Relaxed structures: I4/m Zr5Te4(110) on Pnma NaMgF3(101)

4 cells of Zr5Te4(110) on 2 of NaMgF3(101), with [001] along [10-1]; the film is strained by −1.1% and −2.1% in the plane and +1.7% along its normal. The learned potential PET-MAD placed the film on the substrate, for up to three pairs of terminations. DFT then relaxed up to 6 Å on each side of the interface, with the rest of the substrate held and the rest of the film rigid, and the same atoms of each slab alone.

The interface (120 F, 40 Mg, 40 Na, 32 Te and 40 Zr atoms), relaxed in r2SCAN+rVV10:
272
Lattice="0 7.5747 0 -15.1051 0 0 0 0 46.08" pbc="T T F"
F -9.443 3.258 6.534
F -1.89 3.258 6.534
F -14.849 5.093 6.735
F -11.593 5.092 6.739
F -7.297 5.093 6.735
F -4.04 5.092 6.739
F -13.218 7.318 6.786
F -5.666 7.318 6.786
Mg -11.259 3.244 7.122
Mg -7.625 3.244 7.119
Mg -3.707 3.244 7.122
Mg -0.072 3.244 7.119
Mg -15.079 6.947 7.169
Mg -11.357 6.947 7.168
Mg -7.527 6.947 7.169
Mg -3.805 6.947 7.168
F -13.218 3.022 7.336
F -5.666 3.022 7.336
F -9.442 6.737 7.287
F -1.889 6.737 7.287
F -11.136 1.305 7.399
F -7.752 1.306 7.399
F -3.584 1.305 7.399
F -0.199 1.306 7.399
Na -13.215 4.965 8.673
Na -5.663 4.965 8.673
Na -13.216 1.169 8.752
Na -5.664 1.169 8.752
Na -9.441 1.565 9.044
Na -1.889 1.565 9.044
F -10.942 3.595 8.994
F -7.943 3.594 8.993
F -3.389 3.595 8.994
F -0.391 3.594 8.993
F -14.733 6.638 9.04
F -11.706 6.644 9.041
F -7.18 6.638 9.04
F -4.154 6.644 9.041
Na -9.439 5.337 9.215
Na -1.886 5.337 9.215
F -9.441 7.333 10.408
F -1.889 7.333 10.408
F -14.706 1.403 10.518
F -11.731 1.404 10.521
F -7.154 1.403 10.518
F -4.179 1.404 10.521
F -13.217 3.776 10.627
F -5.664 3.776 10.627
Mg -11.324 3.291 10.91
Mg -7.557 3.29 10.909
Mg -3.771 3.291 10.91
Mg -0.004 3.29 10.909
Mg -15.1 7.09 10.918
Mg -11.333 7.091 10.919
Mg -7.548 7.09 10.918
Mg -3.78 7.091 10.919
F -9.44 2.791 11.144
F -1.888 2.791 11.144
F -10.944 5.189 11.279
F -7.943 5.187 11.278
F -3.392 5.189 11.279
F -0.39 5.187 11.278
F -13.217 6.846 11.416
F -5.665 6.846 11.416
Na -13.217 1.304 12.551
Na -5.664 1.304 12.551
Na -13.217 4.988 12.657
Na -5.664 4.988 12.657
F -14.724 2.985 12.822
F -11.71 2.985 12.822
F -7.172 2.985 12.822
F -4.157 2.985 12.822
F -10.948 7.519 12.797
F -7.933 7.519 12.797
F -3.396 7.519 12.797
F -0.381 7.519 12.797
Na -9.441 5.516 12.962
Na -1.888 5.516 12.962
Na -9.441 1.626 13.069
Na -1.888 1.626 13.069
F -9.441 3.65 14.216
F -1.888 3.65 14.216
F -14.724 5.314 14.329
F -11.71 5.314 14.329
F -7.172 5.314 14.329
F -4.157 5.314 14.329
F -13.217 0.111 14.457
F -5.664 0.111 14.457
Mg -11.329 3.42 14.702
Mg -7.553 3.42 14.702
Mg -3.776 3.42 14.702
Mg 0 3.42 14.702
Mg -11.329 7.207 14.702
Mg -7.553 7.207 14.702
Mg -3.776 7.207 14.702
Mg 0 7.207 14.702
F -9.441 6.729 14.948
F -1.888 6.729 14.948
F -10.948 1.526 15.076
F -7.933 1.526 15.076
F -3.396 1.526 15.076
F -0.381 1.526 15.076
F -13.217 3.19 15.188
F -5.664 3.19 15.188
Na -13.217 5.214 16.336
Na -5.664 5.214 16.336
Na -13.217 1.323 16.443
Na -5.664 1.323 16.443
F -10.948 3.854 16.582
F -7.933 3.854 16.582
F -3.396 3.854 16.582
F -0.381 3.854 16.582
F -14.724 6.895 16.608
F -11.71 6.895 16.608
F -7.172 6.895 16.608
F -4.157 6.895 16.608
Na -9.441 1.851 16.748
Na -1.888 1.851 16.748
Na -9.441 5.536 16.854
Na -1.888 5.536 16.854
F -9.441 7.56 18.002
F -1.888 7.56 18.002
F -14.724 1.649 18.114
F -11.71 1.649 18.114
F -7.172 1.649 18.114
F -4.157 1.649 18.114
F -13.217 4.021 18.242
F -5.664 4.021 18.242
Mg -11.329 3.542 18.488
Mg -7.553 3.542 18.488
Mg -3.776 3.542 18.488
Mg 0 3.542 18.488
Mg -11.329 7.33 18.488
Mg -7.553 7.33 18.488
Mg -3.776 7.33 18.488
Mg 0 7.33 18.488
F -9.441 3.064 18.733
F -1.888 3.064 18.733
F -10.948 5.435 18.861
F -7.933 5.435 18.861
F -3.396 5.435 18.861
F -0.381 5.435 18.861
F -13.217 7.1 18.974
F -5.664 7.1 18.974
Na -13.258 1.578 20.138
Na -5.687 1.522 20.179
Na -13.297 5.252 20.25
F -10.938 0.21 20.341
Na -5.749 5.221 20.263
F -7.894 0.101 20.42
F -3.379 0.193 20.361
F -0.356 0.184 20.414
F -11.707 3.216 20.383
F -7.206 3.209 20.439
F -4.147 3.202 20.381
F -14.72 3.348 20.439
Na -9.441 5.682 20.535
Na -1.88 5.823 20.52
Na -9.382 1.833 20.642
Na -1.857 1.907 20.657
F -1.857 4.012 21.818
F -11.719 5.54 21.814
F -4.157 5.541 21.832
F -9.401 3.84 21.866
F -5.71 0.245 22.098
F -13.249 0.402 22.063
F -7.169 5.446 22.11
Mg -11.331 3.656 22.242
Mg -3.751 3.666 22.235
F -14.639 5.675 22.177
Mg -11.337 7.433 22.201
Mg -3.76 7.418 22.243
Mg -0.024 0.011 22.422
Mg -7.554 3.536 22.426
Mg -15.103 3.785 22.401
Mg -7.594 7.336 22.401
F -9.466 6.889 22.477
F -3.409 1.749 22.582
F -10.961 1.758 22.6
F -0.5 1.916 22.605
F -1.862 6.988 22.553
F -7.969 1.639 22.723
F -5.647 3.372 22.731
F -13.231 3.406 22.794
Na -5.409 1.534 23.907
Na -5.531 5.438 23.857
Na -12.951 1.484 23.996
Na -12.958 5.362 23.954
F -3.389 3.972 24.086
F -10.959 4.086 24.081
F -4.072 7.114 24.102
F -11.6 7.183 24.07
Na -1.985 2.212 24.307
Na -9.668 2.218 24.352
Na -2.238 5.781 24.422
F -14.964 0.335 24.513
F -7.782 3.5 24.533
F -0.291 4.346 24.471
Na -9.758 5.87 24.454
F -7.458 6.818 24.465
Te -12.751 2.791 26.701
Zr -14.925 0.823 26.794
Te -5.19 0.988 26.773
Zr -7.369 2.929 26.767
Zr -14.963 4.64 26.776
Te -5.145 4.734 26.764
Te -12.76 6.522 26.784
Zr -7.341 6.644 26.791
Te -9.424 0.959 27.381
Te -1.889 2.748 27.437
Te -9.447 4.76 27.437
Te -1.91 6.57 27.446
Zr -11.986 0.905 28.818
Zr -11.987 4.667 28.849
Zr -4.448 6.634 28.848
Zr -4.429 2.828 28.867
Zr -14.474 2.784 29.24
Zr -6.924 4.729 29.249
Zr -6.93 0.955 29.25
Zr -14.488 6.57 29.257
Zr -9.369 2.82 29.637
Zr -9.372 6.632 29.647
Zr -1.825 0.904 29.665
Zr -1.817 4.683 29.651
Te -11.938 6.59 31.04
Te -4.385 0.928 31.071
Te -11.934 2.788 31.052
Te -4.382 4.724 31.058
Zr -14.025 0.918 31.758
Te -8.68 0.921 31.797
Zr -6.473 2.812 31.758
Te -1.127 2.815 31.797
Zr -14.025 4.706 31.758
Te -8.68 4.709 31.797
Zr -6.473 6.599 31.758
Te -1.127 6.602 31.797
Te -12.773 0.883 34.41
Zr -7.427 0.893 34.445
Zr -14.979 2.787 34.445
Te -5.221 2.777 34.41
Te -12.773 4.671 34.41
Zr -7.427 4.68 34.445
Zr -14.979 6.574 34.445
Te -5.221 6.564 34.41
Te -1.938 0.905 35.2
Te -9.49 2.798 35.2
Te -1.938 4.692 35.2
Te -9.49 6.586 35.2
Zr -4.537 0.889 36.533
Zr -12.09 2.783 36.533
Zr -4.537 4.677 36.533
Zr -12.09 6.57 36.533
Zr -14.512 0.895 36.94
Zr -6.96 2.788 36.94
Zr -14.512 4.682 36.94
Zr -6.96 6.576 36.94
Zr -9.378 0.899 37.441
Zr -1.826 2.793 37.441
Zr -9.378 4.687 37.441
Zr -1.826 6.58 37.441
Te -11.959 0.893 38.778
Te -4.406 2.787 38.778
Te -11.959 4.68 38.778
Te -4.406 6.574 38.778
Zr -6.521 0.895 39.227
Zr -14.074 2.789 39.227
Zr -6.521 4.682 39.227
Zr -14.074 6.576 39.227
Te -1.106 0.897 39.559
Te -8.659 2.79 39.559
Te -1.106 4.684 39.559
Te -8.659 6.578 39.559

The strained slab of I4/m Zr5Te4(110) alone (32 Te and 40 Zr atoms), relaxed in r2SCAN+rVV10:
72
Lattice="0 7.5747 0 -15.1051 0 0 0 0 25.92" pbc="T T F"
Te -5.196 0.929 6.524
Te -12.749 2.823 6.524
Te -5.196 4.717 6.524
Te -12.749 6.61 6.524
Zr -14.913 0.93 6.837
Zr -7.361 2.823 6.837
Zr -14.913 4.717 6.837
Zr -7.361 6.611 6.837
Te -9.457 0.93 7.277
Te -1.904 2.824 7.277
Te -9.457 4.718 7.277
Te -1.904 6.611 7.277
Zr -11.992 0.929 8.657
Zr -4.439 2.823 8.657
Zr -11.992 4.716 8.657
Zr -4.439 6.61 8.657
Zr -6.921 0.931 9.12
Zr -14.473 2.824 9.12
Zr -6.921 4.718 9.12
Zr -14.473 6.612 9.12
Zr -1.824 0.931 9.515
Zr -9.377 2.824 9.515
Zr -1.824 4.718 9.515
Zr -9.377 6.612 9.515
Te -4.388 0.928 10.88
Te -11.94 2.822 10.88
Te -4.388 4.715 10.88
Te -11.94 6.609 10.88
Zr -14.023 0.929 11.616
Zr -6.47 2.823 11.616
Zr -14.023 4.717 11.616
Zr -6.47 6.611 11.616
Te -8.678 0.933 11.655
Te -1.125 2.826 11.655
Te -8.678 4.72 11.655
Te -1.125 6.614 11.655
Te -12.771 0.895 14.268
Zr -7.424 0.904 14.304
Zr -14.977 2.798 14.304
Te -5.218 2.788 14.268
Te -12.771 4.682 14.268
Zr -7.424 4.692 14.304
Zr -14.977 6.585 14.304
Te -5.218 6.576 14.268
Te -1.935 0.916 15.058
Te -9.488 2.81 15.058
Te -1.935 4.703 15.058
Te -9.488 6.597 15.058
Zr -4.535 0.901 16.392
Zr -12.087 2.794 16.392
Zr -4.535 4.688 16.392
Zr -12.087 6.582 16.392
Zr -14.51 0.906 16.798
Zr -6.957 2.8 16.798
Zr -14.51 4.693 16.798
Zr -6.957 6.587 16.798
Zr -9.376 0.91 17.299
Zr -1.823 2.804 17.299
Zr -9.376 4.698 17.299
Zr -1.823 6.592 17.299
Te -11.956 0.904 18.636
Te -4.404 2.798 18.636
Te -11.956 4.691 18.636
Te -4.404 6.585 18.636
Zr -6.519 0.906 19.085
Zr -14.071 2.8 19.085
Zr -6.519 4.694 19.085
Zr -14.071 6.587 19.085
Te -1.104 0.908 19.417
Te -8.656 2.802 19.417
Te -1.104 4.695 19.417
Te -8.656 6.589 19.417

The interface (120 F, 40 Mg, 40 Na, 32 Te and 40 Zr atoms), relaxed in r2SCAN+rVV10:
272
Lattice="0 7.5747 0 -15.1051 0 0 0 0 46.08" pbc="T T F"
Na -13.217 5.058 6.64
Na -5.664 5.058 6.64
Na -13.22 0.769 6.73
Na -5.668 0.769 6.73
F -11.004 3.557 6.707
F -7.883 3.554 6.707
F -3.451 3.557 6.707
F -0.331 3.554 6.707
F -14.755 6.699 6.689
F -11.685 6.702 6.689
F -7.202 6.699 6.689
F -4.133 6.702 6.689
Na -9.445 1.81 6.932
Na -1.893 1.81 6.932
Na -9.438 5.249 6.945
Na -1.885 5.249 6.945
F -9.442 7.38 8.059
F -1.89 7.38 8.059
F -14.734 1.409 8.245
F -11.704 1.411 8.244
F -7.182 1.409 8.245
F -4.152 1.411 8.244
F -13.219 3.784 8.424
F -5.666 3.784 8.424
Mg -11.331 3.314 8.624
Mg -7.552 3.311 8.625
Mg -3.778 3.314 8.624
Mg 0 3.311 8.625
Mg -11.299 7.085 8.592
Mg -7.585 7.084 8.592
Mg -3.746 7.085 8.592
Mg -0.033 7.084 8.592
F -9.442 2.838 8.919
F -1.89 2.838 8.919
F -10.928 5.206 8.981
F -7.962 5.203 8.976
F -3.376 5.206 8.981
F -0.409 5.203 8.976
F -13.218 6.854 9.039
F -5.666 6.854 9.039
Na -13.215 1.303 10.268
Na -5.663 1.303 10.268
Na -13.216 5.007 10.388
Na -5.664 5.007 10.388
F -14.726 2.99 10.539
F -11.711 2.992 10.539
F -7.174 2.99 10.539
F -4.158 2.992 10.539
F -10.955 7.51 10.497
F -7.932 7.507 10.497
F -3.403 7.51 10.497
F -0.38 7.507 10.497
Na -9.442 5.51 10.68
Na -1.889 5.51 10.68
Na -9.442 1.622 10.803
Na -1.89 1.622 10.803
F -9.441 3.65 11.939
F -1.888 3.65 11.939
F -14.724 5.314 12.051
F -11.71 5.314 12.051
F -7.172 5.314 12.051
F -4.157 5.314 12.051
F -13.217 0.111 12.179
F -5.664 0.111 12.179
Mg -11.329 3.42 12.425
Mg -7.553 3.42 12.425
Mg -3.776 3.42 12.425
Mg 0 3.42 12.425
Mg -11.329 7.207 12.425
Mg -7.553 7.207 12.425
Mg -3.776 7.207 12.425
Mg 0 7.207 12.425
F -9.441 6.729 12.67
F -1.888 6.729 12.67
F -10.948 1.526 12.798
F -7.933 1.526 12.798
F -3.396 1.526 12.798
F -0.381 1.526 12.798
F -13.217 3.19 12.911
F -5.664 3.19 12.911
Na -13.217 5.214 14.058
Na -5.664 5.214 14.058
Na -13.217 1.323 14.165
Na -5.664 1.323 14.165
F -10.948 3.854 14.305
F -7.933 3.854 14.305
F -3.396 3.854 14.305
F -0.381 3.854 14.305
F -14.724 6.895 14.33
F -11.71 6.895 14.33
F -7.172 6.895 14.33
F -4.157 6.895 14.33
Na -9.441 1.851 14.47
Na -1.888 1.851 14.47
Na -9.441 5.536 14.576
Na -1.888 5.536 14.576
F -9.441 7.56 15.724
F -1.888 7.56 15.724
F -14.724 1.649 15.836
F -11.71 1.649 15.836
F -7.172 1.649 15.836
F -4.157 1.649 15.836
F -13.217 4.021 15.964
F -5.664 4.021 15.964
Mg -11.329 3.542 16.21
Mg -7.553 3.542 16.21
Mg -3.776 3.542 16.21
Mg 0 3.542 16.21
Mg -11.329 7.33 16.21
Mg -7.553 7.33 16.21
Mg -3.776 7.33 16.21
Mg 0 7.33 16.21
F -9.441 3.064 16.456
F -1.888 3.064 16.456
F -10.948 5.435 16.584
F -7.933 5.435 16.584
F -3.396 5.435 16.584
F -0.381 5.435 16.584
F -13.217 7.1 16.696
F -5.664 7.1 16.696
Na -13.217 1.549 17.844
Na -5.664 1.549 17.844
Na -13.217 5.233 17.95
Na -5.664 5.233 17.95
F -10.948 0.19 18.09
F -7.933 0.19 18.09
F -3.396 0.19 18.09
F -0.381 0.19 18.09
F -14.724 3.23 18.115
F -11.71 3.23 18.115
F -7.172 3.23 18.115
F -4.157 3.23 18.115
Na -9.441 5.761 18.255
Na -1.888 5.761 18.255
Na -9.441 1.871 18.362
Na -1.888 1.871 18.362
F -1.898 3.934 19.506
F -9.459 3.903 19.55
F -7.186 5.55 19.606
F -11.726 5.549 19.658
F -14.7 5.553 19.682
F -4.178 5.566 19.706
F -13.217 0.38 19.806
F -5.652 0.355 19.864
Mg 0 3.647 19.998
Mg -7.559 3.666 20.034
Mg -3.788 3.658 20.004
Mg -11.342 7.449 20.019
Mg -7.559 7.448 19.998
Mg -15.1 7.464 19.98
Mg -3.751 7.467 19.993
Mg -11.346 3.663 20.058
F -9.457 6.984 20.212
F -1.872 6.953 20.185
F -3.373 1.777 20.323
F -0.44 1.767 20.289
F -10.959 1.768 20.425
F -7.95 1.765 20.377
F -5.67 3.445 20.544
F -13.227 3.423 20.57
Na -13.325 5.494 21.811
Na -5.561 5.557 21.798
Na -13.243 1.577 21.919
Na -5.609 1.633 21.921
F -0.459 3.945 21.876
F -3.337 3.955 21.909
F -8.033 4.061 21.938
F -7.318 7.019 21.884
F -3.809 7.227 21.942
F -14.882 7.253 21.901
Na -1.895 2.012 22.013
F -10.932 4.081 22.016
Na -1.914 5.682 22.04
F -11.638 7.061 21.951
Na -9.456 2.043 22.11
Na -9.463 5.807 22.108
F -9.475 0.195 23.413
F -15.084 1.839 23.351
F -7.357 1.857 23.375
F -3.875 1.84 23.509
F -11.59 1.87 23.536
F -5.673 4.029 23.479
F -13.233 4.08 23.641
F -0.444 5.642 23.748
Mg -7.565 3.756 23.807
Mg -3.791 3.76 23.807
Mg -0.028 3.754 23.794
Mg -7.56 7.519 23.751
Mg -11.347 3.772 23.921
F -5.664 7.283 23.865
Mg -15.086 7.506 23.861
Mg -11.356 7.525 23.861
Mg -3.794 7.493 23.896
F -3.443 5.622 23.977
F -13.222 7.335 24.076
F -8.147 5.644 24.209
F -9.463 3.186 24.412
F -10.832 5.656 24.438
F -1.9 0.232 24.47
F -1.92 3.525 24.519
Zr -9.311 5.87 26.437
Te -14.615 2.097 26.591
Zr -9.282 2.128 26.64
Te -7.023 3.974 26.649
Te -7.13 0.205 26.651
Te -14.649 5.878 26.676
Zr -1.718 0.203 26.826
Zr -1.728 3.984 26.795
Te -11.326 0.2 27.264
Te -3.832 2.093 27.304
Te -11.371 3.984 27.286
Te -3.805 5.889 27.326
Zr -13.868 0.205 28.728
Zr -6.368 2.069 28.741
Zr -13.881 3.984 28.737
Zr -6.354 5.901 28.728
Zr -8.85 0.169 29.111
Zr -8.842 4.006 29.081
Zr -1.266 2.104 29.151
Zr -1.276 5.888 29.184
Zr -3.747 0.205 29.547
Zr -11.251 2.092 29.511
Zr -3.738 3.986 29.545
Zr -11.276 5.885 29.517
Te -13.826 2.09 30.939
Te -6.308 3.988 30.923
Te -13.831 5.882 30.946
Te -6.303 0.195 30.955
Zr -0.829 0.2 31.641
Zr -8.382 2.094 31.641
Zr -0.829 3.987 31.641
Zr -8.382 5.881 31.641
Te -10.589 0.203 31.68
Te -3.036 2.097 31.68
Te -10.589 3.99 31.68
Te -3.036 5.884 31.68
Te -14.682 0.165 34.293
Zr -9.336 0.175 34.329
Te -7.13 2.059 34.293
Zr -1.783 2.068 34.329
Te -14.682 3.952 34.293
Zr -9.336 3.962 34.329
Te -7.13 5.846 34.293
Zr -1.783 5.856 34.329
Te -3.847 0.186 35.083
Te -11.399 2.08 35.083
Te -3.847 3.974 35.083
Te -11.399 5.867 35.083
Zr -6.446 0.171 36.417
Zr -13.998 2.065 36.417
Zr -6.446 3.958 36.417
Zr -13.998 5.852 36.417
Zr -1.316 0.176 36.823
Zr -8.869 2.07 36.823
Zr -1.316 3.964 36.823
Zr -8.869 5.857 36.823
Zr -11.287 0.181 37.324
Zr -3.735 2.075 37.324
Zr -11.287 3.968 37.324
Zr -3.735 5.862 37.324
Te -13.868 0.175 38.661
Te -6.315 2.068 38.661
Te -13.868 3.962 38.661
Te -6.315 5.856 38.661
Zr -8.43 0.177 39.11
Zr -0.877 2.07 39.11
Zr -8.43 3.964 39.11
Zr -0.877 5.858 39.11
Te -3.015 0.178 39.442
Te -10.567 2.072 39.442
Te -3.015 3.966 39.442
Te -10.567 5.859 39.442
